Relaxed structures: P63/mmc C(0001) on P63/mmc WS2(0001)

7 cells of C(0001) on 4 of WS2(0001), with [41-50] along [11-20]; the film is strained by −2.5% and −2.5% in the plane and −0.3% along its normal. The learned potential PET-MAD placed the film on the substrate, for up to three pairs of terminations. DFT then relaxed up to 6 Å on each side of the interface, with the rest of the substrate held and the rest of the film rigid, and the same atoms of each slab alone.

The strained slab of P63/mmc C(0001) alone (C56), relaxed in r2SCAN+rVV10:
56
Lattice="6.3348 0 0 -3.1674 5.4861 0 0 0 24" pbc="T T F"
C 0.665 0.265 7.08
C 5.642 0.529 7.077
C 2.927 1.05 7.077
C 1.569 1.312 7.076
C 5.187 1.834 7.076
C 3.829 2.096 7.08
C 1.115 2.617 7.078
C -0.244 2.88 7.078
C 3.376 3.401 7.076
C 2.019 3.663 7.077
C -0.695 4.186 7.076
C -2.054 4.444 7.077
C 1.57 4.97 7.076
C 0.211 5.23 7.077
C 2.123 0.081 10.413
C 5.738 0.597 10.413
C 4.379 0.863 10.413
C 1.665 1.385 10.413
C 0.306 1.644 10.412
C 3.93 2.169 10.413
C 2.572 2.428 10.413
C -0.144 2.951 10.413
C -1.502 3.215 10.413
C 2.122 3.734 10.413
C 0.763 3.993 10.413
C -1.949 4.522 10.413
C 3.027 4.779 10.413
C 0.313 5.3 10.413
C 0.722 0.305 13.738
C 5.699 0.567 13.738
C 2.984 1.089 13.738
C 1.627 1.351 13.738
C 5.247 1.873 13.738
C 3.889 2.134 13.738
C 1.174 2.657 13.738
C -0.183 2.918 13.738
C 3.437 3.441 13.738
C 2.079 3.702 13.738
C -0.636 4.224 13.738
C -1.993 4.486 13.738
C 1.627 5.008 13.738
C 0.269 5.269 13.738
C 2.069 0.025 17.258
C 5.689 0.547 17.259
C 4.332 0.808 17.258
C 1.617 1.331 17.259
C 0.259 1.592 17.258
C 3.879 2.115 17.259
C 2.522 2.376 17.258
C -0.193 2.898 17.259
C -1.551 3.16 17.258
C 2.069 3.682 17.259
C 0.712 3.943 17.258
C -2.003 4.466 17.259
C 2.974 4.727 17.258
C 0.259 5.25 17.259
